Relaxed surfaces of Cd4Ta2O9 (P-3c1)

Miller indices refer to the conventional cell with roughly a = 5.5 Å, c = 14.9 Å. A slab's termination, or an adsorbate's site, needn't be the most stable one. Unless it was free, the lattice is the bulk crystal's, which may come from another functional.

A (0001) slab (8 Cd, 18 O and 4 Ta atoms), relaxed in r2SCAN:
30
Lattice="5.5863 0 0 -2.7932 4.8379 0 0 0 28.2834" pbc="T T F"
Cd 0 3.225 8.087
O 1.893 0.297 8.191
O 4.382 1.491 8.191
O 2.104 3.049 8.191
Ta 2.793 1.613 9.211
Cd 0 0 9.281
O 1.014 1.858 10.43
O -1.691 3.031 10.43
O 0.677 4.787 10.43
Ta 0 3.225 11.509
Cd 0 0 12.287
O -0.774 1.904 12.784
O 1.531 3.216 12.784
O -0.758 4.556 12.784
Cd 2.793 1.613 13.6
Cd 0 3.225 14.684
O 3.551 0.282 15.5
O 1.262 1.622 15.5
O 3.567 2.934 15.5
Cd 0 0 15.996
Ta 2.793 1.613 16.775
O 2.116 0.051 17.853
O 4.484 1.807 17.853
O 1.78 2.98 17.853
Cd 0 0 19.003
Ta 0 3.225 19.072
O 0.689 1.788 20.093
O -1.589 3.347 20.093
O 0.9 4.541 20.093
Cd 2.793 1.613 20.196

A (01-12) slab (24 Cd, 54 O and 12 Ta atoms), relaxed in r2SCAN:
90
Lattice="5.5863 0 0 0 17.4468 0 0 0 25.9432" pbc="T T F"
O 4.478 8.357 7.516
O 3.901 17.08 7.516
O 4.521 2.379 7.829
O 3.858 11.102 7.829
O 3.334 5.223 7.917
O 5.046 13.946 7.917
Cd 5.304 4.326 7.967
Cd 2.599 7.358 7.972
Cd 3.076 13.049 7.967
Cd 0.194 16.082 7.972
O 1.376 0.438 8.279
Ta 3.191 1.096 8.341
O 1.417 9.161 8.279
Ta 5.188 9.82 8.341
O 0.979 5.769 8.848
O 1.815 14.493 8.848
O 2.093 2.979 9.125
O 0.7 11.702 9.125
Ta 2.609 4.761 9.619
Ta 0.184 13.485 9.619
Cd 0.243 1.685 9.664
Cd 2.551 10.408 9.664
O 3.724 0.69 10.083
O 3.205 6.683 10.129
Cd 5.339 7.019 10.142
O 4.655 9.413 10.083
O 5.174 15.406 10.129
Cd 3.041 15.742 10.142
O 4.375 4.227 10.461
O 4.005 12.95 10.461
O 1.521 4.824 11.414
O 1.272 13.548 11.414
O 0.666 2.198 11.709
O 2.127 10.922 11.709
Cd 2.744 1.31 12.003
O 0.629 7.791 11.983
Cd 0.049 10.033 12.003
O 2.164 16.514 11.983
Ta 5.428 3.946 12.132
Ta 2.952 12.67 12.132
Cd 2.635 7.003 12.165
Cd 0.158 15.727 12.165
O 3.9 2.934 12.819
O 4.48 11.658 12.819
O 4.738 5.703 12.972
O 3.642 14.427 12.972
O 3.9 8.472 13.124
O 4.48 17.196 13.124
Cd 2.635 4.403 13.778
Ta 5.428 7.46 13.811
Cd 0.158 13.127 13.778
Ta 2.952 16.184 13.811
Cd 0.049 1.373 13.94
Cd 2.744 10.096 13.94
O 0.629 3.616 13.96
O 2.164 12.339 13.96
O 2.127 0.485 14.234
O 0.666 9.208 14.234
O 1.521 6.582 14.529
O 1.272 15.306 14.529
O 4.375 7.18 15.482
O 4.005 15.903 15.482
Cd 5.339 4.387 15.801
O 3.205 4.723 15.815
Cd 3.041 13.111 15.801
O 5.174 13.447 15.815
O 4.655 1.994 15.861
O 3.724 10.717 15.861
Cd 2.551 0.998 16.279
Ta 2.609 6.645 16.324
Cd 0.243 9.722 16.279
Ta 0.184 15.369 16.324
O 2.093 8.427 16.818
O 0.7 17.151 16.818
O 0.979 5.637 17.096
O 1.815 14.361 17.096
Ta 5.188 1.587 17.602
Ta 3.191 10.31 17.602
O 1.417 2.245 17.664
O 1.376 10.969 17.664
Cd 2.599 4.048 17.971
O 3.334 6.184 18.026
Cd 5.304 7.08 17.976
Cd 0.194 12.772 17.971
O 5.046 14.907 18.026
Cd 3.076 15.804 17.976
O 3.858 0.304 18.114
O 4.521 9.028 18.114
O 4.478 3.05 18.427
O 3.901 11.773 18.427
